Relaxed structures: amorphous SiO2/HfO2 with an oxide layer of 50% Ho and 50% Zr

Each slab has the added oxide between SiO2 below and HfO2 above. Learned potentials melted, quenched and relaxed it. DFT then relaxed only its middle, for up to 12 steps.

A slab (Hf24Ho4O110Si24Zr4), relaxed in r2SCAN:
166
Lattice="10.5 0 0 0 10.5 0 0 0 29" pbc="T T F"
O 9.397 2.346 5.071
O 0.727 4.237 5.105
O 8.346 4.826 5.078
O 1.41 1.772 5.541
Si 9.644 3.925 5.473
O 10.32 10.194 5.562
O 3.377 3.662 5.749
O 6.551 6.678 5.685
Si 10.37 1.303 5.857
Si 1.814 3.294 5.951
O 2.364 9.515 6.066
Si 7.235 5.285 6.195
O 6.019 4.172 6.34
O 4.699 8.564 6.29
Si 0.819 9.331 6.517
O 4.219 6.012 6.61
Si 4.443 4.417 6.732
Si 5.361 7.169 6.677
O 0.429 7.787 6.845
O 9.6 4.135 7.06
Si 3.451 9.07 7.194
O 9.992 1.498 7.439
O 1.483 3.366 7.549
O 7.773 5.666 7.704
O 2.749 7.837 8.032
O 0.869 9.965 8.017
Si 0.24 4.218 8.179
Si 1.226 7.245 8.194
O 5.928 7.349 8.205
O 4.053 10.207 8.197
O 4.112 3.984 8.257
O 0.948 5.666 8.29
Si 10.428 0.563 8.692
Si 6.835 6.191 8.902
O 6.646 10.384 8.864
O 5.324 2.004 9.098
Si 5.144 0.402 9.174
O 9.199 10.099 9.229
Si 5.094 3.579 9.47
O 6.208 4.792 9.461
O 10.118 3.767 9.562
O 0.884 7.785 9.708
Si 7.869 0.23 9.863
O 0.345 1.402 10.015
O 8.242 1.829 9.962
O 7.531 7.131 9.992
Si 9.674 2.487 10.415
O 4.819 10.424 10.729
O 4.636 3.549 11.006
O 8.819 5.315 11.162
Si 8.376 6.854 11.321
Si 0.647 7.765 11.332
O 7.394 10.223 11.358
O 9.536 7.911 11.501
O 9.455 2.934 11.948
Si 5.91 10.006 11.976
O 1.219 6.478 12.078
O 5.387 8.42 12.11
O 5.163 5.812 12.16
O 1.121 9.095 12.179
Si 5.335 4.189 12.331
Si 8.522 4.224 12.31
Ho 3.162 9.707 12.335
O 6.957 3.861 12.383
O 2.58 1.175 12.503
O 7.477 6.996 12.638
Si 5.892 7.049 12.876
O 5.35 0.176 13.292
O 4.637 3.624 13.618
O 9.125 4.98 13.617
Si 1.866 1.895 13.712
O 1.626 3.498 13.824
Ho 1.269 5.676 14.047
O 0.481 1.103 14.177
O 3.39 8.941 14.326
Zr 10.419 9.524 14.395
O 5.781 7.033 14.476
O 8.544 9.049 14.495
O 3.298 5.803 14.744
O 0.855 7.826 15.007
O 2.746 1.764 15.138
Si 8.956 4.792 15.225
Zr 3.825 3.813 15.444
Ho 4.421 0.262 15.48
O 8.11 3.453 15.464
Zr 4.027 7.548 15.592
O 10.467 4.625 15.721
Zr 7.383 8.045 15.842
O 5.246 2.224 15.872
O 8.386 6.118 15.986
O 5.62 8.955 16.087
Ho 0.764 2.575 16.164
O 0.099 9.979 16.367
O 5.295 4.749 16.593
Hf 6.703 3.109 16.808
O 2.258 3.958 16.805
O 3.122 9.566 16.911
Hf 1.402 8.476 16.978
O 2.763 6.885 17.122
O 8.456 8.787 17.26
O 7.522 1.526 17.688
O 10.404 1.658 17.912
O 0.209 6.996 17.921
O 6.739 6.987 17.952
Hf 9.018 0.022 18.077
O 3.48 1.476 18.077
Hf 8.896 5.912 18.148
O 7.548 4.468 18.199
Hf 1.817 5.347 18.461
O 10.248 4.457 18.638
Hf 5.626 5.277 18.605
O 5.659 3.159 18.933
O 3.735 4.779 18.922
O 1.693 8.998 18.952
Hf 3.288 10.217 19.018
O 4.796 8.982 19.284
O 7.237 10.113 19.273
Hf 6.849 1.574 19.647
Hf 3.606 2.747 19.61
Hf 6.524 8.209 19.616
O 9.811 9.662 19.56
Hf 0.171 2.563 19.673
O 1.804 3.695 19.732
Hf 0.165 7.938 19.832
O 8.799 6.856 19.927
O 1.869 1.207 20.139
O 8.814 1.636 20.133
O 1.591 6.468 20.15
O 4.95 1.092 20.221
O 5.557 6.453 20.201
O 3.489 2.554 21.814
O 6.989 2.556 21.815
O 10.483 2.558 21.816
O 3.488 7.806 21.826
O 6.99 7.808 21.828
O 10.482 7.809 21.829
O 3.49 0.027 22.012
O 6.991 0.028 22.015
O 10.49 0.029 22.015
O 3.491 5.28 22.018
O 6.992 5.281 22.02
O 10.491 5.282 22.022
Hf 1.74 1.143 22.297
Hf 5.242 1.142 22.297
Hf 8.74 1.146 22.3
Hf 1.741 6.395 22.311
Hf 5.243 6.394 22.311
Hf 8.74 6.398 22.315
Hf 3.491 3.805 23.4
Hf 6.992 3.805 23.403
Hf 10.491 3.806 23.404
Hf 3.491 9.061 23.407
Hf 6.991 9.06 23.409
Hf 10.489 9.062 23.41
O 1.74 2.512 23.768
O 5.24 2.511 23.77
O 8.739 2.513 23.775
O 1.744 4.953 23.834
O 5.241 4.952 23.833
O 8.742 4.954 23.835
O 1.738 7.766 23.782
O 5.24 7.765 23.783
O 8.738 7.766 23.79
O 1.742 10.208 23.828
O 5.239 10.208 23.829
O 8.741 10.209 23.831

A slab (Hf24Ho4O110Si24Zr4), relaxed in r2SCAN:
166
Lattice="10.5 0 0 0 10.5 0 0 0 29" pbc="T T F"
O 9.19 0.723 5.246
O 6.332 1.3 5.225
O 3.861 0.31 5.388
O 1.359 10.039 5.471
O 3.289 8.157 5.652
O 3.444 5.372 5.804
Si 7.74 1.018 5.999
Si 2.856 9.693 6.034
Si 10.483 0.13 6.117
Si 4.929 1.329 6.079
O 4.402 2.863 6.159
Si 3.821 6.833 6.431
O 5.456 6.79 6.448
O 7.414 4.981 6.718
O 1.947 3.514 6.804
Si 3.469 4.04 6.754
O 8.003 7.577 6.814
O 7.447 10.14 6.781
O 0.426 1.409 6.987
O 7.867 2.301 6.986
O 9.841 3.925 6.952
O 9.927 9.384 6.99
Si 6.879 6.454 7.143
Si 0.567 2.962 7.378
Si 8.284 3.799 7.414
Si 8.409 9.022 7.419
O 5.157 0.792 7.612
O 3.045 9.826 7.664
O 3.082 6.84 7.909
O 3.98 4.497 8.259
O 5.314 8.679 8.432
Si 4.472 10.071 8.438
O 6.716 6.516 8.762
O 0.556 2.949 8.996
O 8.104 3.951 9.005
O 8.279 9.181 9.011
Si 3.407 5.793 9.089
Si 5.694 7.512 9.532
O 9.874 5.966 9.664
O 2.036 5.485 9.899
O 4.479 6.564 10.03
O 4.358 10.495 9.975
Si 8.835 4.793 10.193
Si 0.772 6.35 10.434
O 1.2 7.924 10.405
Si 0.355 2.692 10.604
Si 7.885 9.012 10.57
O 6.42 8.303 10.737
O 9.888 1.42 11.072
O 9.851 3.895 11.084
O 7.639 5.171 11.229
O 8.97 8.01 11.18
O 2.104 10.451 11.243
O 7.397 2.529 11.387
O 1.698 2.817 11.424
Si 3.743 10.142 11.424
O 7.799 10.421 11.39
O 5.2 3.913 11.545
Si 1.764 8.883 11.608
Si 8.432 1.366 11.789
Si 6.74 3.954 11.915
O 3.393 8.578 11.851
O 0.52 6.065 12.048
Ho 3.617 2.792 12.358
O 4.566 0.496 12.488
Hf 9.699 7.62 12.912
O 0.783 8.767 12.879
O 8.352 1.479 13.48
O 6.968 4.076 13.526
O 2.802 4.49 13.472
Hf 0.889 4.812 13.653
O 8.211 8.542 13.752
O 0.005 3.062 13.988
Ho 5.971 0.663 14.24
O 4.321 2.226 14.333
O 9.735 6.115 14.395
Si 9.375 2.138 14.664
O 6.872 6.62 15.108
Si 7.508 8.114 15.145
O 1.638 6.059 15.167
O 9.829 0.725 15.343
O 1.9 0.698 15.398
Zr 7.198 4.689 15.4
Ho 3.589 5.078 15.449
O 6.325 9.184 15.361
O 8.595 3.119 15.736
O 0.935 8.839 15.801
Si 0.613 10.439 15.953
Zr 3.464 1.697 16.061
O 2.342 3.525 16.138
O 5.46 4.051 16.075
Zr 0.132 6.948 16.141
O 5.265 0.797 16.194
O 8.811 8.136 16.199
O 0.105 5.333 17.543
Ho 5.426 9.468 17.486
O 7.37 5.122 17.581
O 0.335 10.462 17.611
O 3.307 0.077 17.7
O 3.675 5.192 17.765
O 7.447 10.463 17.77
O 3.585 7.946 17.866
O 3.765 2.615 17.999
O 0.217 2.707 17.986
O 7.078 7.924 18.044
O 7.186 2.659 18.087
O 0.211 7.883 18.071
Hf 5.495 3.846 18.196
Zr 8.939 3.791 18.2
Hf 1.962 3.872 18.163
Hf 8.768 9.046 18.202
Hf 1.976 9.116 18.314
O 5.417 0.095 19.411
Hf 7.203 1.141 19.422
Hf 7.131 6.525 19.433
Hf 3.751 6.578 19.388
Hf 0.205 1.234 19.456
Hf 3.71 1.169 19.488
O 5.5 5.284 19.542
Hf 0.157 6.412 19.504
O 9.074 0.015 19.646
O 1.87 5.33 19.564
O 8.96 5.256 19.619
O 1.881 0.014 19.771
O 8.983 2.548 19.89
O 1.975 2.585 19.852
O 5.404 2.574 19.916
O 1.981 7.823 19.921
O 8.902 7.797 19.89
O 5.392 7.718 19.965
O 0.19 1.401 21.569
O 3.686 1.402 21.571
O 7.189 1.401 21.57
O 0.19 6.652 21.573
O 3.687 6.651 21.574
O 7.186 6.653 21.574
O 0.187 3.923 21.762
O 3.688 3.923 21.767
O 7.188 3.923 21.765
O 0.188 9.172 21.765
O 3.691 9.175 21.763
O 7.187 9.173 21.768
Hf 1.937 2.805 22.055
Hf 5.437 2.806 22.055
Hf 8.938 2.805 22.054
Hf 1.939 8.056 22.058
Hf 5.437 8.054 22.06
Hf 8.938 8.055 22.059
Hf 0.189 0.14 23.151
Hf 3.689 0.14 23.152
Hf 7.189 0.139 23.153
Hf 0.188 5.388 23.152
Hf 3.687 5.389 23.155
Hf 7.188 5.389 23.153
O 1.937 1.429 23.527
O 5.439 1.423 23.522
O 8.938 1.425 23.523
O 1.938 6.679 23.53
O 5.435 6.674 23.53
O 8.938 6.676 23.527
O 1.935 4.238 23.581
O 5.439 4.234 23.584
O 8.938 4.236 23.582
O 1.939 9.489 23.58
O 5.437 9.483 23.589
O 8.939 9.485 23.585

A slab (Hf24Ho4O110Si24Zr4), relaxed in r2SCAN:
166
Lattice="10.5 0 0 0 10.5 0 0 0 29" pbc="T T F"
O 3.067 4.83 5.11
O 5.625 4.54 5.23
O 4.667 7.1 5.178
O 2.52 8.545 5.305
O 5.421 1.825 5.491
O 1.335 2.779 5.52
Si 4.436 5.567 5.624
O 0.04 7.7 5.64
O 4.965 9.688 5.623
O 0.708 10.421 5.562
O 9.241 5.176 5.75
Si 4.02 8.399 5.914
O 3.071 0.876 6.011
O 7.597 3.036 5.989
Si 1.106 8.886 6.022
Si 1.522 1.25 6.125
Si 5.995 3.208 6.095
Si 2.011 4.146 6.152
Si 4.64 0.647 6.256
Si 10.241 6.297 6.418
O 1.077 5.396 6.606
Si 8.636 4.002 6.72
O 4.352 5.691 7.245
O 9.753 3.099 7.461
O 2.792 3.655 7.505
O 3.855 8.33 7.544
O 5.402 3.393 7.619
O 1.316 8.785 7.649
O 1.115 1.322 7.67
O 5.012 0.699 7.841
O 9.558 6.74 7.837
O 7.817 4.798 7.876
Si 4.153 4.334 8.104
Si 10.461 2.067 8.479
Si 2.661 8.774 8.566
Si 8.626 5.834 8.806
O 9.395 1.037 9.111
O 7.488 6.902 9.291
O 3.148 10.119 9.304
Si 4.476 0.562 9.364
O 0.674 2.874 9.733
O 3.904 4.512 9.653
O 2.541 7.63 9.712
O 9.243 5.127 10.136
O 3.886 1.857 10.168
O 5.74 0.164 10.261
O 5.112 7.701 10.322
Si 6.481 6.863 10.537
Si 9.019 1.167 10.689
O 6.049 5.299 10.803
O 8.418 2.707 10.853
Si 3.595 7.547 10.95
Si 4.528 4.868 11.093
O 8.123 10.436 11.131
Si 0.736 2.559 11.322
Si 8.948 4.139 11.389
O 10.414 1.185 11.55
Si 6.591 0.138 11.662
Si 3.714 2.193 11.742
O 3.614 6.072 11.67
O 7.292 7.238 11.858
O 2.154 2.536 12.018
O 3.203 8.658 12.024
O 4.51 3.583 12.076
O 10.409 3.76 12.148
O 6.695 1.516 12.528
O 5.979 9.45 12.523
O 8.155 4.802 12.624
O 4.164 1.129 12.844
Si 7.833 6.381 13.108
O 9.207 7.01 13.549
Zr 4.214 9.52 13.48
Hf 5.816 1.914 14.276
O 6.743 6.29 14.286
Zr 10.446 4.088 14.593
O 0.76 5.901 14.73
O 4.222 7.933 14.749
O 2.856 10.322 14.799
O 5.898 0.04 14.911
O 10.449 1.902 14.898
O 9.151 9.986 14.947
Ho 10.106 7.917 15.141
O 4.25 5.236 15.446
O 4.253 2.385 15.48
O 1.698 3.75 15.495
Hf 5.472 6.697 15.723
Si 9.939 0.629 15.764
Ho 2.198 1.643 15.816
O 6.881 2.543 15.796
O 9.102 4.217 15.972
Zr 2.384 5.639 16.006
O 8.275 8.031 16.338
Zr 7.209 9.886 16.322
O 1.546 7.682 16.392
Ho 3.269 9.127 16.529
O 0.706 0.143 16.666
O 5.593 8.627 16.765
O 8.784 0.918 16.941
Hf 5.061 2.339 17.336
Hf 8.37 2.982 17.343
O 3.49 0.849 17.544
O 3.881 6.973 17.465
O 6.303 0.7 17.66
O 6.693 6.295 17.84
O 1.808 5.266 17.901
O 10.061 6.197 18.036
O 10.341 2.718 18.085
O 6.554 3.461 18.195
O 3.997 3.664 18.335
Hf 8.55 7.459 18.285
Hf 1.175 7.523 18.418
O 2.418 9.094 18.634
Hf 5.327 7.705 18.651
O 10.086 8.761 18.666
O 7.241 8.97 18.676
Ho 10.273 0.521 18.987
Hf 0.107 4.439 19.143
O 8.609 4.094 19.197
Hf 3.277 0.187 19.526
Hf 3.084 4.901 19.535
Hf 6.856 4.992 19.528
Hf 6.604 0.149 19.596
O 4.89 9.3 19.697
O 8.362 1.076 19.9
O 4.984 6.117 19.943
O 1.56 1.018 19.993
O 4.971 1.356 19.962
O 1.647 6.488 20.032
O 8.118 6.529 20.018
O 1.649 3.729 20.071
O 6.72 10.42 21.65
O 3.219 5.169 21.654
O 6.718 5.17 21.652
O 10.222 5.171 21.653
O 3.219 10.419 21.652
O 10.22 10.421 21.651
O 3.221 2.447 21.847
O 6.72 2.447 21.845
O 10.222 2.448 21.846
O 3.22 7.696 21.849
O 6.721 7.696 21.845
O 10.221 7.697 21.846
Hf 1.47 1.334 22.136
Hf 4.97 1.334 22.135
Hf 8.471 1.335 22.134
Hf 1.47 6.583 22.138
Hf 4.97 6.583 22.137
Hf 8.471 6.584 22.137
Hf 3.221 3.919 23.237
Hf 6.721 3.919 23.236
Hf 10.221 3.919 23.235
Hf 3.222 9.169 23.237
Hf 6.721 9.169 23.233
Hf 10.221 9.171 23.236
O 1.468 5.214 23.613
O 4.97 5.215 23.612
O 8.47 5.213 23.609
O 1.468 10.464 23.61
O 4.971 10.465 23.609
O 8.469 10.463 23.607
O 1.471 2.772 23.66
O 4.971 2.773 23.66
O 8.47 2.772 23.659
O 1.47 8.023 23.662
O 4.972 8.024 23.66
O 8.471 8.023 23.661

A slab (Hf24Ho4O110Si24Zr4), relaxed in r2SCAN:
166
Lattice="10.5 0 0 0 10.5 0 0 0 29" pbc="T T F"
O 4.816 9.271 5.214
O 5.303 1.534 5.341
O 2.946 6.941 5.437
O 7.318 10.379 5.426
O 1.127 8.597 5.528
O 5.71 4.229 5.641
Si 5.718 0.02 5.788
O 1.994 0.681 5.858
O 5.503 6.865 5.922
Si 4.252 7.87 5.93
O 0.053 6.23 6.005
O 7.854 5.862 6.14
Si 1.434 7.113 6.123
O 9.991 10.393 6.131
Si 5.011 2.874 6.223
O 3.381 3.003 6.189
O 0.699 2.908 6.298
Si 8.499 0.38 6.438
O 8.59 2.023 6.415
Si 6.28 5.552 6.429
Si 1.025 9.971 6.357
Si 2.096 2.129 6.614
Si 9.253 5.872 6.973
Si 9.8 2.844 7.145
O 5.594 0.103 7.411
O 3.852 8.416 7.397
O 9.397 4.352 7.511
O 1.685 7.072 7.743
O 5.571 2.79 7.767
O 1.512 9.627 7.887
O 8.112 10.235 7.881
O 6.005 5.307 8.03
O 2.183 1.842 8.218
O 9.069 6.907 8.236
Si 2.499 8.381 8.278
O 10.091 1.973 8.481
Si 6.66 10.375 8.593
Si 5.738 3.947 8.906
Si 0.966 1.915 9.332
O 6.439 9.07 9.553
O 6.72 1.088 9.707
O 4.336 4.066 9.716
Si 9.257 6.671 9.8
O 2.931 8.332 9.847
O 6.888 3.705 9.98
O 10.487 5.658 10.071
O 1.02 3.262 10.229
O 0.776 0.689 10.382
O 7.851 6.126 10.394
O 9.658 8.09 10.453
Si 10.483 4.286 10.928
O 8.96 3.806 11.076
Si 7.516 4.715 11.187
Si 6.292 8.917 11.169
Si 6.363 1.288 11.265
Si 4.556 3.863 11.299
Si 3.463 7.874 11.333
O 5.144 7.806 11.444
O 5.094 2.27 11.557
O 5.748 4.841 11.83
O 2.921 6.424 11.757
O 5.771 10.357 11.779
Si 0.574 0.592 11.989
Si 9.32 8.441 11.989
O 7.675 8.661 12.003
O 3.22 3.699 12.136
O 7.483 1.788 12.325
O 10.227 9.747 12.353
O 0.473 4.611 12.454
O 3.082 8.952 12.485
O 1.957 1.042 12.659
O 10.076 1.727 12.72
O 7.813 5.202 12.758
O 9.695 7.293 13.044
Zr 2.313 5.263 13.298
Ho 3.77 1.745 13.388
Si 8.607 1.902 13.482
Zr 9.432 5.495 13.931
Ho 5.989 6.104 13.914
O 4.156 4.996 14.134
O 8.932 3.295 14.305
O 2.17 7.01 14.438
Zr 3.226 8.832 14.484
Zr 0.739 2.281 14.635
O 8.457 0.902 14.738
O 2.6 3.087 14.657
O 4.965 7.958 14.742
O 0.967 0.393 14.947
O 0.755 5.037 14.898
O 3.941 0.237 15.017
O 7.918 6.128 15.103
O 5.533 2.644 15.585
Hf 4.201 4.078 15.945
Ho 9.857 9.866 15.909
O 10.207 7.456 16.131
O 5.354 5.733 16.156
Hf 1.379 6.419 16.355
O 0.163 2.612 16.451
Ho 7.892 2.568 16.541
O 2.847 8.111 16.514
O 8.046 8.824 16.69
Hf 4.592 0.931 16.869
Hf 8.374 6.883 16.912
Hf 4.973 7.601 16.93
O 5.575 9.513 17.132
O 3.302 2.593 17.22
O 2.898 5.151 17.301
O 8.922 0.724 17.52
O 7.609 4.562 17.484
O 0.218 4.988 17.539
O 0.608 9.721 17.634
O 6.424 1.36 17.736
Hf 1.437 3.255 17.873
O 6.57 7.073 18.065
Hf 7.353 10.086 18.111
O 3.424 0.061 18.159
Hf 2.346 8.974 18.402
O 1.459 6.975 18.733
O 3.997 7.564 18.771
O 8.86 6.818 18.869
O 0.634 2.016 19.083
Hf 7.054 5.397 19.197
Hf 10.337 0.252 19.253
Hf 3.298 5.768 19.333
Hf 10.384 5.714 19.395
O 5.085 4.832 19.598
O 1.684 4.482 19.738
O 8.536 9.811 19.728
O 8.726 4.468 19.893
O 1.385 9.651 19.958
O 3.337 0.463 21.471
O 6.833 0.46 21.472
O 10.338 0.459 21.477
O 3.34 5.713 21.479
O 6.835 5.71 21.481
O 10.335 5.709 21.481
O 3.332 3.186 21.673
O 6.834 3.185 21.673
O 10.338 3.182 21.672
O 3.333 8.438 21.676
O 6.836 8.432 21.671
O 10.335 8.433 21.668
Hf 1.585 4.298 21.966
Hf 5.084 4.3 21.966
Hf 8.587 4.299 21.964
Hf 1.584 9.549 21.958
Hf 5.086 9.547 21.959
Hf 8.584 9.548 21.958
Hf 3.334 1.71 23.058
Hf 6.833 1.712 23.056
Hf 10.335 1.713 23.059
Hf 3.334 6.963 23.063
Hf 6.836 6.961 23.063
Hf 10.335 6.965 23.06
O 1.593 0.417 23.431
O 5.087 0.417 23.43
O 8.578 0.42 23.428
O 1.591 5.67 23.435
O 5.085 5.666 23.441
O 8.587 5.669 23.437
O 1.583 2.857 23.491
O 5.081 2.857 23.487
O 8.586 2.859 23.484
O 1.581 8.11 23.485
O 5.086 8.107 23.484
O 8.586 8.111 23.484

A slab (Hf24Ho4O110Si24Zr4), relaxed in r2SCAN:
166
Lattice="10.5 0 0 0 10.5 0 0 0 29" pbc="T T F"
O 3.835 1.949 5.19
O 5.42 7.312 5.188
O 7.179 9.641 5.35
O 4.566 9.791 5.272
O 4.214 4.76 5.437
O 2.009 0.063 5.623
O 2.869 7.014 5.727
O 0.617 8.298 5.68
O 9.753 10.49 5.681
Si 3.579 0.453 5.833
O 0.619 5.64 5.816
Si 5.799 8.831 5.755
Si 4.319 6.324 5.932
O 7.817 1.751 6.039
Si 3.627 3.347 6.035
Si 8.202 0.136 6.162
O 2.006 3.444 6.213
Si 0.658 9.84 6.178
O 9.778 3.491 6.324
Si 1.352 7.005 6.276
Si 0.667 4.243 6.646
Si 8.435 2.931 7.024
O 5.976 8.555 7.348
O 3.978 0.544 7.411
O 4.425 3.103 7.431
O 7.401 4.099 7.547
O 4.625 6.351 7.535
O 0.725 9.852 7.787
O 8.092 10.269 7.756
O 1.272 7.04 7.909
O 0.771 4.534 8.244
Si 4.677 1.736 8.27
O 8.822 2.155 8.39
Si 5.634 7.336 8.361
O 6.238 1.427 8.594
Si 7.788 0.97 8.805
O 6.863 6.361 8.81
Si 7.092 4.755 9.022
Si 1.065 5.913 9.046
O 2.701 8.887 9.024
Si 1.339 9.763 9.228
O 3.936 1.938 9.684
O 5.76 4.237 9.832
O 5.089 7.989 9.752
O 2.438 5.729 9.889
O 1.739 0.625 9.978
O 8.33 4.369 9.999
O 10.362 6.439 10.011
O 0.261 9.024 10.124
Si 3.719 8.726 10.226
O 8.087 0.386 10.291
Si 3.133 1.023 10.743
Si 10.008 7.793 10.82
O 8.448 8.282 10.897
O 4.043 10.14 10.895
Si 5.53 4.484 11.444
Si 2.919 6.144 11.383
O 3.133 7.777 11.406
Si 8.093 9.788 11.497
Si 8.295 4.193 11.639
O 4.51 5.776 11.646
O 6.947 5.094 12.009
O 2.862 1.637 12.167
O 8.077 2.681 12.201
O 4.995 3.255 12.256
O 9.649 4.757 12.258
O 0.045 7.803 12.338
O 6.695 9.695 12.259
O 1.91 5.604 12.447
Ho 5.543 7.893 12.595
O 9.313 10.16 12.642
Hf 0.726 4.203 13.336
Si 10.451 9.081 13.343
O 1.422 9.756 13.514
Zr 3.993 2.323 13.75
O 4.052 8.832 13.758
Zr 8.493 1.753 13.951
O 2.54 3.626 14.024
O 10.355 2.473 14.188
O 6.082 1.851 14.427
O 6.487 8.011 14.436
Si 2.799 9.641 14.42
O 3.611 0.544 14.689
O 9.898 8.497 14.718
O 6.123 5.028 14.859
O 0.474 4.964 15.106
Ho 5.79 10.06 15.144
O 8.271 3.279 15.301
O 8.044 0.309 15.379
Hf 6.226 3.32 15.813
O 3.887 6.513 15.757
O 4.246 3.182 15.907
Ho 2.714 4.715 15.908
Hf 6.072 6.694 15.875
O 2.396 9.059 15.873
Hf 10.051 3.525 16.268
Hf 9.798 7.707 16.499
O 8.058 6.653 16.554
O 5.206 8.408 16.87
O 0.986 6.75 16.96
O 1.52 3.222 17.084
Zr 3.152 7.722 17.148
O 6.111 0.102 17.186
O 9.722 1.822 17.252
Zr 8.057 0.508 17.448
O 10.182 9.413 17.456
O 6.975 2.53 17.574
O 5.805 5.556 17.651
O 9.686 4.397 18.122
O 2.849 5.797 18.208
O 7.841 9.15 18.405
O 4.094 1.329 18.533
Hf 2.66 2.622 18.643
Ho 7.824 5.726 18.632
O 9.523 7.085 18.743
Hf 5.802 9.18 18.771
Hf 0.834 5.941 18.896
O 4.105 7.875 19.014
Hf 5.686 2.356 19.149
Hf 10.212 2.283 19.19
O 4.137 3.837 19.289
Hf 4.693 5.858 19.266
Hf 9.743 9.063 19.323
O 9.194 0.614 19.429
O 1.368 1.223 19.385
O 6.531 7.337 19.611
O 6.491 0.562 19.667
O 1.275 3.984 19.665
O 6.711 4.155 19.718
O 1.238 7.736 19.661
O 0.097 2.347 21.27
O 5.343 2.363 21.269
O 0.101 5.85 21.271
O 5.346 5.853 21.269
O 0.094 9.356 21.264
O 5.344 9.351 21.262
O 2.621 2.357 21.468
O 7.871 2.357 21.463
O 2.624 5.854 21.465
O 7.876 5.851 21.458
O 2.621 9.356 21.457
O 7.868 9.352 21.468
Hf 1.508 7.606 21.748
Hf 6.757 7.6 21.75
Hf 1.506 0.605 21.75
Hf 6.758 0.605 21.75
Hf 1.508 4.105 21.756
Hf 6.755 4.106 21.753
Hf 4.092 9.355 22.845
Hf 9.344 9.352 22.849
Hf 4.092 2.357 22.855
Hf 9.342 2.352 22.852
Hf 4.093 5.856 22.854
Hf 9.341 5.851 22.851
O 0.135 0.6 23.224
O 5.384 0.607 23.217
O 0.135 4.101 23.226
O 5.386 4.108 23.228
O 0.136 7.607 23.218
O 5.386 7.605 23.221
O 2.945 0.604 23.276
O 8.195 0.606 23.277
O 2.944 4.108 23.285
O 8.194 4.105 23.28
O 2.945 7.609 23.275
O 8.195 7.598 23.277
